Relaxed structures from a DFT study of one Kr atom in amorphous AlN

They can include metastable forms, forms that only their symmetry keeps from distorting, and reference structures, such as a clean host or a free molecule. Many lattices were held, and may come from another functional. Learned potentials proposed many of the starting structures, and made any amorphous part.

A cell of the film with one added Kr (54 Al, 1 Kr and 54 N atoms), relaxed in r2SCAN+rVV10:
109
Lattice="10.7429 0.1716 0.0752 0.1705 10.4716 0.0191 0.0749 0.0191 10.5014" pbc="T T T"
Al 4.992 0.749 0.115
N 8.386 3.494 0.22
Al 10.541 6.763 0.283
Al 7.005 7.669 0.327
N 5.445 2.568 0.478
Al 3.603 3.093 0.489
N 5.354 6.909 0.654
N 2.549 7.669 0.728
Al 7.922 0.333 0.823
N 8.517 6.49 0.842
Al 4.216 8.357 0.893
N 10.592 8.552 1
Al 2.64 5.92 1.245
N 0.755 5.615 1.411
N 7.572 9.102 1.419
N 10.578 2.608 1.617
N 2.223 10.398 1.782
Kr 6.159 4.527 1.911
Al 9.066 8.178 1.924
Al 1.478 8.649 1.885
N 5.152 0.368 1.985
Al 8.797 3.008 2.011
Al 0.8 3.921 1.99
N 2.482 3.027 2.057
N 7.811 1.477 2.23
Al 5.965 1.945 2.23
Al 1.271 1.508 2.346
Al 5.16 6.738 2.526
N 4.473 8.494 2.758
N 3.589 5.721 2.895
Al 8.224 5.944 2.881
Al 6.272 9.315 2.851
Al 3.839 10.285 2.893
Al 0.429 6.308 3.139
N 9.47 7.181 3.426
Al 2.834 4.132 3.533
N 8.696 4.21 3.485
N 6.7 6.802 3.46
N 1.549 7.776 3.599
N 0.849 4.582 3.869
Al 7.523 1.062 4.055
N 6.151 2.382 4.074
N 0.757 1.619 4.173
Al 3.23 7.066 4.154
N 7.058 9.88 4.397
N 3.707 0.46 4.64
Al 10.225 3.415 4.602
Al 7.316 3.677 4.683
N 3.38 3.174 4.979
Al 10.27 0.797 5.138
N 8.769 2.028 5.122
Al 2.332 1.601 5.165
Al 4.816 2.011 5.224
Al 6.233 6.652 5.226
Al 9.135 7.759 5.159
Al 0.925 8.255 5.306
N 10.085 9.447 5.279
N 4.573 7.657 5.437
Al 0.802 5.271 5.683
N 2.569 5.931 5.739
N 6.4 4.842 5.836
Al 4.049 9.49 5.812
N 10.622 7 6.136
Al 6.871 9.326 6.099
N 7.568 7.582 6.244
Al 3.413 4.425 6.272
N 10.618 3.937 6.407
N 2.286 8.889 6.433
Al 3.313 7.262 6.785
N 2.291 1.37 7.017
Al 8.711 1.71 6.985
N 10.467 0.918 7.075
Al 9.67 9.794 7.051
N 5.25 2.344 7.199
N 5.317 9.8 7.154
N 7.931 10.54 7.209
Al 1.021 2.695 7.441
Al 6.427 3.959 7.452
Al 1.598 10.305 7.505
Al 6.091 0.795 7.808
N 2.65 3.88 7.787
Al 7.412 6.738 7.944
N 7.995 3.035 8.015
Al 9.569 4.173 7.97
Al 10.311 7.072 7.993
Al 3.531 2.242 8.1
N 8.991 5.844 8.467
N 3.901 7.253 8.531
N 9.714 8.773 8.552
Al 5.124 8.726 8.684
N 6.37 5.255 8.884
N 0.261 3.342 9.038
Al 8.05 9.709 8.955
N 0.945 6.456 9.11
N 6.925 8.199 9.052
Al 1.773 4.699 9.18
N 1.627 9.61 9.236
Al 2.28 7.798 9.417
N 6.735 0.681 9.653
Al 4.766 5.917 9.654
N 3.316 1.682 9.854
Al 7.086 2.592 9.858
Al 8.105 5.201 10.02
Al 10.639 9.664 9.955
N 4.425 9.639 10.12
N 9.415 0.652 10.171
Al 2.611 0.061 10.326
Al 10.052 2.45 10.316
N 3.315 4.858 10.354

A cell of the film (54 Al and 54 N atoms), relaxed in r2SCAN+rVV10:
108
Lattice="10.7429 0.1716 0.0752 0.1705 10.4716 0.0191 0.0749 0.0191 10.5014" pbc="T T T"
Al 4.947 0.662 0.161
N 8.311 3.573 0.262
Al 10.527 6.795 0.259
Al 6.959 7.609 0.26
N 5.409 6.668 0.64
Al 7.736 0.519 0.69
Al 3.55 3.2 0.687
N 2.571 7.648 0.711
N 8.504 6.521 0.763
Al 4.308 8.149 0.981
N 10.582 8.58 0.971
Al 2.536 5.901 1.229
N 5.373 3.583 1.281
N 7.449 9.162 1.309
N 0.668 5.611 1.399
N 10.508 2.557 1.561
N 2.201 10.417 1.748
Al 9.001 8.266 1.839
Al 1.483 8.659 1.842
N 5.048 0.696 1.997
Al 8.757 3.013 2.017
Al 0.695 3.908 1.997
N 2.367 3.045 2.106
Al 5.298 5.393 2.062
N 7.67 1.563 2.202
Al 1.227 1.515 2.316
Al 5.895 2.248 2.45
Al 8.287 5.827 2.699
N 4.517 8.668 2.73
Al 6.197 9.63 2.747
N 3.584 5.653 2.798
Al 3.783 10.405 2.883
Al 0.397 6.328 3.124
N 9.365 7.204 3.323
N 6.544 5.807 3.424
N 8.753 4.178 3.488
N 1.624 7.752 3.523
Al 2.739 4.171 3.585
Al 3.557 7.322 3.729
N 0.807 4.598 3.844
Al 7.577 1.231 4.061
N 0.876 1.581 4.151
N 6.233 2.622 4.25
N 7.007 10.052 4.332
Al 7.057 4.271 4.494
Al 10.199 3.322 4.605
N 3.776 0.498 4.659
N 8.991 1.832 5.022
N 3.399 3.202 5.002
Al 10.424 0.697 5.068
Al 6.171 6.714 5.09
Al 9.212 7.788 5.068
Al 2.394 1.61 5.194
N 10.211 9.38 5.244
Al 4.862 2.06 5.296
N 4.588 7.7 5.32
Al 1.05 8.149 5.283
Al 0.807 5.221 5.641
N 2.525 5.868 5.831
Al 4.097 9.53 5.834
N 7.582 7.705 5.97
Al 6.909 9.452 6.039
N 10.616 6.944 6.064
N 6.539 5.185 6.195
N 10.728 3.86 6.371
Al 3.305 4.374 6.361
N 2.352 8.855 6.435
Al 3.37 7.21 6.683
Al 8.83 1.674 6.862
Al 9.776 9.768 7.002
N 10.59 0.856 7.052
N 2.392 1.324 7.072
N 5.274 2.359 7.188
N 5.385 9.85 7.188
N 7.997 10.52 7.273
Al 1.042 2.604 7.471
Al 6.518 3.832 7.485
Al 7.444 6.6 7.487
Al 1.677 10.261 7.498
N 8.139 3.029 7.753
Al 9.588 4.129 7.835
Al 6.215 0.921 7.92
N 2.643 3.785 7.887
Al 10.335 7.008 7.93
Al 3.604 2.225 8.172
N 8.935 5.81 8.318
N 3.966 7.179 8.474
N 9.837 8.717 8.489
Al 5.173 8.674 8.644
N 6.967 8.052 8.932
Al 8.207 9.512 8.888
N 0.201 3.304 9.026
N 0.927 6.427 9.097
Al 1.696 4.645 9.193
N 6.277 4.72 9.164
N 1.697 9.613 9.252
Al 2.33 7.744 9.38
Al 4.73 5.754 9.632
N 6.529 1.245 9.824
Al 8.114 5.218 9.917
Al 10.677 9.679 9.927
N 3.55 1.707 10.008
N 9.27 0.558 10.061
Al 9.875 2.451 10.245
N 4.533 9.513 10.196
Al 6.62 3.171 10.294
N 3.2 4.844 10.353
Al 2.855 10.49 10.389

A cell of the film with one added Kr (54 Al, 1 Kr and 54 N atoms), relaxed in r2SCAN+rVV10:
109
Lattice="10.7071 0.0089 -0.0502 0.0083 10.5959 -0.0357 -0.0521 -0.0339 10.4276" pbc="T T T"
Al 9.738 8.922 0.045
Al 1.833 9.583 0.045
N 4.449 5.432 0.106
Al 3.619 7.252 0.066
Al 4.612 9.971 0.187
Al 6.037 1.768 0.369
N 0.102 6.043 0.448
N 5.09 8.232 0.429
N 4.103 1.991 0.534
Al 6.814 8.658 0.517
Al 3.627 3.832 0.842
Al 0.534 4.234 0.787
Al 8.91 6.187 0.764
N 6.7 3.404 1.006
Al 8.59 3.268 1.118
N 8.423 7.998 1.155
N 0.535 8.999 1.161
N 3.165 10.025 1.318
N 6.469 10.569 1.271
Al 8.469 0.283 1.451
Al 0.902 7.22 1.661
N 2.801 7.111 1.812
Al 3.242 1.126 2.037
Al 4.262 5.965 1.988
N 8.645 4.895 2.067
N 8.986 1.884 2.247
N 3.618 4.38 2.593
Al 6.968 4.41 2.657
Al 3.189 8.707 2.685
N 0.588 3.991 2.771
N 5.886 5.877 2.765
Al 0.588 10.046 2.769
Al 8.93 8.231 2.966
N 9.395 10.039 2.986
Al 5.683 10.402 3.047
N 1.549 1.21 3.128
N 10.402 7.024 3.053
Al 10.649 2.288 3.171
Al 9.965 5.232 3.298
N 4.525 1.231 3.377
N 4.811 8.802 3.638
Al 8.514 0.904 3.83
Al 2.198 4.393 3.763
Al 5.921 7.279 3.911
N 1.663 8.988 3.885
Al 4.911 4.538 4.181
N 6.644 3.542 4.322
N 6.877 0.35 4.424
N 7.664 7.943 4.394
Al 3.084 1.527 4.484
Al 0.812 7.433 4.495
Al 5.791 1.893 4.736
N 3.469 3.361 4.931
N 9.42 1.97 4.954
N 1.653 5.802 4.972
N 9.357 5.086 5.073
N 4.897 6.168 5.261
Al 8.34 3.538 5.388
Al 4.297 9.17 5.413
Al 8.622 6.784 5.512
Al 7.302 9.548 5.578
Al 1.863 9.621 5.631
N 3.304 0.178 5.773
Kr 0.943 3.061 5.861
Al 3.146 6.264 6.005
N 10.337 7.501 5.963
Al 0.149 5.66 6.214
N 2.854 8.142 6.268
N 5.794 8.931 6.443
Al 9.722 0.914 6.493
N 5.305 2.042 6.596
Al 5.79 7.036 6.623
Al 3.848 3.283 6.732
N 0.565 10.282 6.703
N 8.541 10.126 6.914
N 7.551 6.606 7.034
Al 10.066 8.914 7.135
N 8.148 3.517 7.29
Al 4.127 0.766 7.368
N 3.172 4.915 7.431
Al 1.236 0.926 7.92
N 2.774 2.12 7.924
Al 6.527 2.605 7.88
N 10.333 1.856 7.985
Al 7.397 5.04 7.97
N 0.271 5.051 8.026
Al 3.184 8.32 8.048
N 4.732 7.18 8.174
Al 5.585 8.859 8.328
Al 9.713 3.548 8.383
Al 1.866 4.121 8.432
N 5.823 4.243 8.518
Al 4.454 5.436 8.617
Al 8.104 7.386 8.665
N 4.112 9.986 8.68
Al 7.87 10.552 8.737
N 9.879 8.002 8.801
N 6.677 1.318 9.139
Al 0.462 6.68 9.19
N 7.174 8.886 9.151
N 2.098 7.82 9.436
N 7.78 5.794 9.693
N 1.342 0.604 9.774
Al 10.304 1.384 9.808
Al 2.643 1.924 9.782
N 9.127 0.035 10.2
N 2.005 3.665 10.238
N 9.853 3.178 10.268
Al 6.259 4.79 10.292

A cell of the film with one added Kr (54 Al, 1 Kr and 54 N atoms), relaxed in r2SCAN+rVV10:
109
Lattice="10.7071 0.0089 -0.0502 0.0083 10.5959 -0.0357 -0.0521 -0.0339 10.4276" pbc="T T T"
Al 1.797 9.557 0.011
N 4.428 5.467 0.099
Al 3.659 7.262 0.148
Al 9.726 8.951 0.082
Al 4.502 10.172 0.141
N 5.097 8.411 0.235
Al 6.088 1.803 0.345
N 4.094 1.919 0.448
N 0.097 6.038 0.486
Al 6.825 8.786 0.616
Al 3.607 3.841 0.67
Al 0.56 4.233 0.785
Al 8.893 6.23 0.846
N 6.71 3.45 0.944
Al 8.586 3.311 1.183
N 8.418 8.053 1.228
N 0.528 8.986 1.177
N 6.532 0.081 1.346
N 3.1 9.995 1.286
Al 8.516 0.343 1.49
Al 0.914 7.218 1.686
Al 3.063 1.092 1.941
N 2.84 7.092 1.883
N 8.586 4.926 2.141
Al 4.207 5.856 2.127
N 9.019 1.926 2.307
N 3.473 4.219 2.465
Al 6.832 4.458 2.628
N 5.924 6.047 2.585
Al 3.219 8.737 2.675
N 0.556 3.998 2.783
Al 0.58 10.007 2.776
Al 8.937 8.27 3.03
N 9.418 10.071 3.039
Al 5.701 10.547 3.021
N 1.465 1.135 3.061
N 10.407 7.036 3.087
Al 10.685 2.298 3.185
N 4.344 1.246 3.291
Al 9.948 5.243 3.315
Al 4.477 3.1 3.486
N 4.886 8.965 3.482
N 6.302 3.121 3.765
Al 2.103 4.333 3.818
Al 5.923 7.396 3.793
Al 8.588 0.966 3.873
N 1.702 8.979 3.903
N 6.958 0.344 4.447
Al 2.873 1.264 4.468
Al 0.848 7.429 4.519
N 7.666 7.975 4.459
Al 6.022 1.801 4.943
N 3.071 3.078 4.86
N 9.657 1.991 5
N 1.684 5.77 4.975
N 9.426 5.117 5.128
N 4.753 7.014 5.224
Al 4.267 8.881 5.313
Al 8.653 6.836 5.579
Al 7.31 9.577 5.64
N 3.364 0.03 5.73
Al 8.901 3.508 5.716
Kr 6.047 4.785 5.709
Al 1.874 9.57 5.693
Al 3.177 6.331 5.998
N 10.369 7.511 5.982
Al 0.237 5.688 6.245
N 2.64 8.087 6.398
Al 9.813 0.884 6.524
N 5.303 2.001 6.628
Al 3.67 3.095 6.606
N 5.714 9.277 6.585
Al 5.834 7.357 6.678
N 0.584 10.292 6.711
N 8.583 10.142 6.933
Al 4.625 0.263 7.134
N 7.579 6.755 7.106
Al 10.111 8.913 7.166
N 3.268 4.871 7.295
N 8.214 3.583 7.413
N 2.555 2.289 7.837
Al 1.263 0.974 7.862
N 10.352 1.908 7.96
Al 6.511 2.66 7.953
N 0.318 5.047 8.018
Al 7.424 5.137 8.044
Al 3.146 8.324 8.094
N 4.722 7.177 8.157
Al 1.905 4.064 8.3
Al 9.781 3.585 8.476
N 5.884 4.282 8.605
Al 4.465 5.416 8.57
Al 8.157 7.455 8.735
N 4.051 9.998 8.693
Al 7.881 10.563 8.742
N 9.937 8.029 8.843
Al 5.5 8.727 8.779
N 6.665 1.301 9.113
Al 0.503 6.679 9.234
N 7.226 8.923 9.228
N 2.121 7.785 9.515
N 1.351 0.597 9.732
Al 2.649 1.921 9.653
N 7.805 5.876 9.746
Al 10.335 1.397 9.794
N 9.146 0.075 10.226
N 1.99 3.664 10.164
N 9.862 3.175 10.323
Al 6.266 4.894 10.342

A cell of the film with one added Kr (54 Al, 1 Kr and 54 N atoms), relaxed in r2SCAN+rVV10:
109
Lattice="10.7071 0.0089 -0.0502 0.0083 10.5959 -0.0357 -0.0521 -0.0339 10.4276" pbc="T T T"
Al 9.732 8.868 0.014
Al 4.249 9.727 -0.01
N 4.498 5.474 0.127
Al 3.8 7.322 0.111
Al 1.792 9.78 0.236
Al 6.071 1.718 0.373
N 10.705 6.006 0.402
N 4.123 2.095 0.528
Al 6.823 8.914 0.586
N 5.183 8.304 0.675
Al 3.617 3.897 0.847
Al 0.511 4.204 0.779
Al 8.84 6.254 0.921
N 6.715 3.396 1.001
Al 8.597 3.254 1.125
N 8.391 8.051 1.166
N 0.5 8.988 1.179
N 6.667 0.107 1.415
N 3.173 10.156 1.448
Al 8.581 0.319 1.5
Al 0.911 7.206 1.593
N 2.804 7.122 1.804
Al 4.245 5.984 2.028
Al 3.333 1.242 2.059
N 8.599 4.882 2.082
N 9.07 1.924 2.288
N 3.607 4.391 2.647
Al 6.937 4.381 2.647
Al 3.224 8.737 2.681
N 0.572 4.002 2.752
N 5.871 5.865 2.805
Al 0.62 10.051 2.822
N 10.385 7.007 2.996
Al 8.95 8.276 2.96
Al 5.725 10.481 3.03
N 9.445 10.066 3.054
N 1.543 1.203 3.151
Al 0 2.302 3.313
Al 9.945 5.219 3.267
N 4.536 1.301 3.45
N 4.848 8.858 3.627
Al 2.126 4.367 3.792
Al 8.578 0.961 3.862
Al 5.939 7.331 3.876
N 1.667 8.944 3.909
Al 4.931 4.609 4.154
N 6.618 3.546 4.319
N 7.679 7.96 4.353
N 6.927 0.425 4.463
Al 2.969 1.5 4.483
Al 0.758 7.404 4.471
Al 5.786 1.914 4.756
N 9.602 2.021 4.974
N 3.051 3.278 4.976
N 9.294 5.07 5.009
N 1.603 5.783 4.994
N 4.866 6.162 5.265
Al 8.349 3.515 5.353
Al 4.334 9.223 5.374
Al 8.586 6.777 5.476
Al 7.355 9.559 5.518
Al 1.895 9.566 5.649
N 3.286 0.179 5.757
N 10.288 7.436 5.938
Al 3.121 6.273 5.988
Al 0.075 5.525 6.132
N 2.984 8.171 6.271
N 5.85 8.924 6.35
Al 9.808 0.841 6.439
N 5.201 2.173 6.567
Al 5.744 7.056 6.615
Al 3.666 3.305 6.651
N 0.605 10.169 6.766
N 8.568 10.102 6.878
N 7.506 6.621 7.005
Al 10.019 8.836 7.132
N 8.051 3.468 7.206
Al 4.074 0.876 7.284
N 3.16 4.906 7.435
Al 1.218 0.886 7.95
N 2.647 2.171 7.89
Al 6.451 2.644 7.86
N 0.013 4.715 7.88
Al 7.401 5.034 7.889
N 10.277 1.705 7.978
Al 3.372 8.555 8.042
N 4.809 7.269 8.24
Al 5.719 9.065 8.173
Al 9.569 3.313 8.276
Kr 1.487 6.932 8.27
Al 1.772 4.04 8.36
N 5.85 4.316 8.527
N 4.334 10.197 8.534
Al 4.454 5.479 8.611
Al 7.914 7.473 8.649
Al 7.949 0.044 8.772
N 9.704 7.894 8.78
N 6.788 1.418 9.131
Al 10.063 6.041 9.106
N 7.153 9.017 9.187
N 7.992 5.776 9.613
N 2.749 8.581 9.732
N 1.357 0.713 9.832
Al 10.319 1.383 9.841
Al 2.655 2.004 9.786
N 9.188 0.011 10.223
N 9.816 3.163 10.223
N 1.995 3.743 10.213
Al 6.297 4.757 10.274

A cell of the film with one added Kr (54 Al, 1 Kr and 54 N atoms), relaxed in r2SCAN+rVV10:
109
Lattice="10.7071 0.0089 -0.0502 0.0083 10.5959 -0.0357 -0.0521 -0.0339 10.4276" pbc="T T T"
Al 3.658 7.219 0.147
Al 1.812 9.61 0.125
N 4.415 5.395 0.167
Al 4.615 9.975 0.189
N 5.125 8.241 0.323
Al 9.665 8.919 0.254
Al 5.871 1.864 0.371
N 4.035 2.017 0.543
Al 6.826 8.686 0.542
N 0.279 5.871 0.634
Al 9.018 6.28 0.642
Al 8.059 0.715 0.71
Al 3.529 3.831 0.863
Al 0.567 4.107 0.853
N 6.687 3.368 1.085
N 6.297 0.039 1.199
Al 8.612 3.282 1.156
N 0.517 9.05 1.29
N 3.191 10.026 1.343
N 8.342 8.117 1.381
Al 0.959 7.204 1.71
N 2.861 7.118 1.878
Al 3.218 1.133 2.064
N 8.98 1.648 2.078
N 8.644 4.91 2.061
Al 4.206 5.894 2.063
N 3.542 4.323 2.658
Al 6.969 4.429 2.684
Al 3.258 8.703 2.708
N 0.562 3.918 2.834
N 5.84 5.847 2.795
Al 0.664 10.021 2.937
Al 5.652 10.442 3.003
N 1.563 1.181 3.147
N 10.445 6.999 3.06
Al 8.973 8.22 3.112
Al 10.662 2.25 3.238
Al 9.966 5.225 3.291
N 4.494 1.26 3.404
N 4.874 8.812 3.644
Al 8.569 0.821 3.714
N 9.679 9.862 3.779
Al 2.127 4.299 3.876
Al 5.932 7.267 3.91
N 1.804 8.906 3.902
Al 4.875 4.536 4.203
N 6.894 0.367 4.311
N 6.589 3.562 4.356
Al 3.023 1.495 4.527
Al 0.886 7.375 4.474
N 7.633 7.926 4.473
Al 5.808 1.869 4.738
N 9.421 2.161 4.761
N 3.277 3.286 5.033
N 1.645 5.748 5.045
N 9.347 5.13 5.093
N 4.87 6.17 5.28
Al 8.308 3.614 5.361
Al 4.339 9.107 5.441
Al 7.216 9.605 5.517
Al 8.602 6.79 5.58
Al 9.955 9.435 5.645
Al 1.964 9.655 5.579
N 3.419 0.134 5.771
N 10.311 7.592 5.833
N 0.61 0.17 6.108
Al 3.14 6.248 6.073
Al 0.133 5.678 6.219
Al 9.768 1.267 6.337
N 2.845 8.145 6.335
N 5.819 8.921 6.499
N 5.367 2 6.644
Al 5.809 7.017 6.639
N 8.565 10.357 6.659
Al 3.852 3.255 6.762
N 7.545 6.539 7.093
N 8.143 3.496 7.297
Al 4.165 0.718 7.355
N 3.173 4.891 7.457
Al 1.286 1.016 7.687
N 10.461 1.994 7.886
N 2.806 2.12 7.875
Al 6.588 2.551 7.95
N 0.271 5.045 8.013
Al 7.335 4.985 8.046
Al 3.196 8.271 8.124
Kr 0.315 9.086 8.136
N 4.745 7.121 8.178
Al 9.725 3.598 8.383
Al 1.831 4.049 8.368
Al 5.588 8.788 8.419
Al 8.002 10.463 8.527
N 5.772 4.132 8.597
Al 4.434 5.387 8.665
Al 8.066 7.294 8.744
N 4.156 9.993 8.7
N 7.23 8.888 9.127
N 6.939 1.341 9.331
Al 0.494 6.516 9.379
N 9.657 7.458 9.524
N 2.155 7.731 9.556
N 1.393 0.591 9.678
Al 10.394 1.379 9.713
Al 2.642 1.905 9.732
N 7.646 5.721 9.778
N 9.237 10.568 9.963
N 1.977 3.611 10.191
N 9.844 3.129 10.262
Al 6.205 4.745 10.379

A cell of the film with one added Kr (54 Al, 1 Kr and 54 N atoms), relaxed in r2SCAN+rVV10:
109
Lattice="10.6413 0.0324 0.0757 0.0326 10.4312 -0.0131 0.0766 -0.0125 10.5771" pbc="T T T"
N 7.592 8.507 0.047
N 0.066 7.6 0.155
Al 9.362 9.023 0.226
Al 8.036 2.417 0.252
N 3.709 2.469 0.399
N 0.294 4.589 0.415
Al 3.343 9.018 0.409
Al 9.635 6.088 0.602
N 0.853 1.296 0.896
Al 5.596 2.232 0.896
N 4.947 9.478 0.942
N 6.952 3.639 1.181
N 3.094 5.268 1.296
Al 0.175 3.009 1.404
N 5.961 6.125 1.6
Al 7.147 7.584 1.676
N 9.102 2.174 1.785
Al 1.366 5.235 1.889
Al 0.59 8.157 1.852
Al 3.182 3.353 1.977
N 2.225 9.033 1.976
N 9.725 9.449 2.045
Al 10.124 0.746 2.185
Al 1.925 0.383 2.338
N 8.606 6.366 2.273
N 6.035 1.381 2.517
Al 7.223 5.005 2.495
Al 4.417 5.669 2.518
Al 5.548 10.025 2.492
N 1.484 3.538 2.668
N 3.083 1.518 3.044
Al 7.609 2.298 3.015
N 0.717 6.614 2.975
N 6.936 8.888 2.965
N 4.52 3.888 3.244
Al 4.691 2.014 3.515
Al 3.119 8.464 3.545
Al 8.477 9.623 3.504
Kr 9.907 4.185 3.692
N 0.495 0.767 3.768
Al 9.615 6.859 3.841
N 3.714 6.673 3.935
N 4.48 9.531 3.965
Al 1.785 2.29 4.073
N 7.257 3.968 4.193
N 8.235 0.992 4.318
Al 1.885 6.505 4.472
Al 6.046 8.578 4.531
N 9.338 8.555 4.716
Al 5.524 3.926 4.801
N 1.779 8.364 4.874
Al 0.32 9.453 4.915
Al 9.827 1.345 5.222
N 5.123 1.955 5.312
N 6.481 7 5.354
Al 4.416 0.013 5.55
Al 6.846 1.074 5.592
Al 4.752 6.539 5.559
Al 8.438 4.464 5.704
N 9.371 6.116 5.676
N 6.197 9.838 5.846
N 2.068 2.569 5.954
N 1.589 5.447 5.957
Al 8.18 7.536 5.97
N 9.732 2.949 6.108
N 4.685 4.624 6.394
N 10.61 0.178 6.516
Al 3.907 2.723 6.531
Al 0.69 3.827 6.459
Al 2.346 8.478 6.63
N 3.036 10.252 6.77
Al 0.171 6.341 6.895
N 3.725 7.239 6.966
Al 1.553 1.088 7.072
Al 3.039 5.504 7.162
N 7.328 1.217 7.399
N 7.74 4.227 7.381
Al 8.608 2.488 7.547
Al 6.909 9.738 7.499
N 0.776 8.001 7.631
N 8.269 8.408 7.654
Al 9.975 9.318 7.759
Al 6.085 4.904 7.851
N 10.668 4.857 8.057
N 4.334 1.904 8.157
Al 3.901 0.067 8.407
Al 4.638 7.7 8.566
N 5.469 9.433 8.641
Al 6.174 1.992 8.685
N 1.348 2.124 8.801
Al 9.002 4.564 8.784
N 2.851 4.69 8.868
N 5.95 6.454 8.89
Al 1.072 4.028 9.247
Al 7.592 7.332 9.158
N 9.194 2.684 9.342
N 5.822 3.791 9.318
Al 4.056 3.327 9.362
Al 1.304 8.478 9.426
N 10.201 10.001 9.453
Al 10.511 1.33 9.673
N 2.637 10.104 9.684
N 3.122 7.608 9.773
N 8.345 5.77 9.952
Al 3.135 5.908 10.227
N 6.721 1.209 10.281
Al 2.373 1.38 10.265
Al 6.307 9.8 10.325
Al 6.553 5.112 10.525

A cell of the film with one added Kr (54 Al, 1 Kr and 54 N atoms), relaxed in r2SCAN+rVV10:
109
Lattice="10.6413 0.0324 0.0757 0.0326 10.4312 -0.0131 0.0766 -0.0125 10.5771" pbc="T T T"
Al 6.732 4.951 0.192
N 10.513 7.729 0.236
Al 9.202 9.094 0.241
Al 7.975 2.388 0.323
Al 4.461 6.032 0.251
N 3.595 2.449 0.386
N 0.298 4.575 0.392
Al 3.446 9.01 0.419
Al 9.634 6.065 0.64
N 0.836 1.303 0.903
Al 5.21 1.536 0.86
N 4.773 10.14 0.917
N 7.149 3.676 1.348
N 3.18 5.253 1.377
Al 0.106 3.074 1.486
N 5.898 6.092 1.642
Al 7.167 7.52 1.709
N 9.126 2.194 1.836
Al 1.382 5.263 1.875
Al 0.476 8.199 1.871
N 2.215 9.007 1.937
Al 3.137 3.367 2.032
N 9.632 9.526 1.986
Al 10.128 0.769 2.206
Al 1.938 0.398 2.338
N 8.582 6.343 2.318
Al 5.535 10.101 2.549
N 6.005 1.441 2.569
Al 7.274 5.007 2.666
N 1.311 3.641 2.804
Al 4.382 5.588 2.763
N 6.885 8.912 2.866
N 3.054 1.613 3.026
Al 7.605 2.364 2.978
N 0.644 6.616 2.951
N 4.517 3.891 3.411
Al 8.459 9.615 3.486
Al 4.666 2.062 3.599
Al 3.071 8.469 3.562
N 0.52 0.763 3.737
Al 9.543 6.85 3.926
N 4.437 9.552 3.93
N 3.633 6.7 3.998
Al 1.722 2.331 4.085
N 7.352 3.92 4.228
N 8.214 0.976 4.266
Al 6.013 8.527 4.437
Al 1.794 6.543 4.452
N 9.438 8.579 4.589
Al 5.599 3.864 4.928
N 1.775 8.398 4.888
Al 0.319 9.48 4.858
N 6.389 6.866 5.016
Al 9.804 1.369 5.136
N 5.121 1.942 5.405
Al 4.407 0.048 5.541
Al 6.844 1.015 5.527
Al 4.709 6.515 5.574
Al 8.488 4.356 5.689
N 9.229 6.074 5.708
N 6.177 9.753 5.777
N 2.031 2.579 5.931
N 9.743 2.977 6.012
N 1.52 5.54 5.952
Al 7.709 7.11 6.313
N 10.591 0.235 6.437
Al 0.699 3.88 6.396
N 4.728 4.676 6.398
Al 2.313 8.499 6.649
N 3.014 10.285 6.75
Al 3.758 2.911 6.789
Al 0.075 6.379 6.892
Al 1.496 1.11 7.001
N 3.715 7.272 7.04
Al 3.01 5.498 7.119
N 7.479 1.053 7.298
Al 7.046 9.635 7.341
N 7.662 4.093 7.429
Al 8.604 2.439 7.536
N 0.702 8.09 7.612
N 8.384 8.409 7.59
Al 9.932 9.401 7.6
Al 6.075 4.983 7.862
N 6.458 6.776 7.869
N 10.616 4.833 8.035
N 4.468 1.906 8.268
N 2.814 4.141 8.311
Al 3.825 0.064 8.374
Al 4.97 7.766 8.387
N 5.579 9.692 8.533
Al 6.169 1.286 8.576
N 1.277 1.951 8.77
Al 8.992 4.498 8.804
Al 1.112 3.904 9.13
Al 7.749 7.334 9.081
N 9.138 2.657 9.366
Al 4.089 3.393 9.428
Al 0.903 8.79 9.408
N 10.061 10.029 9.404
N 5.378 4.722 9.619
Kr 2.118 6.523 9.571
N 2.564 9.899 9.648
Al 10.434 1.339 9.716
N 8.321 5.753 9.952
Al 2.301 1.298 10.232
N 4.563 7.7 10.181
N 6.734 1.187 10.295
Al 6.175 9.618 10.329
N 7.562 8.416 10.612
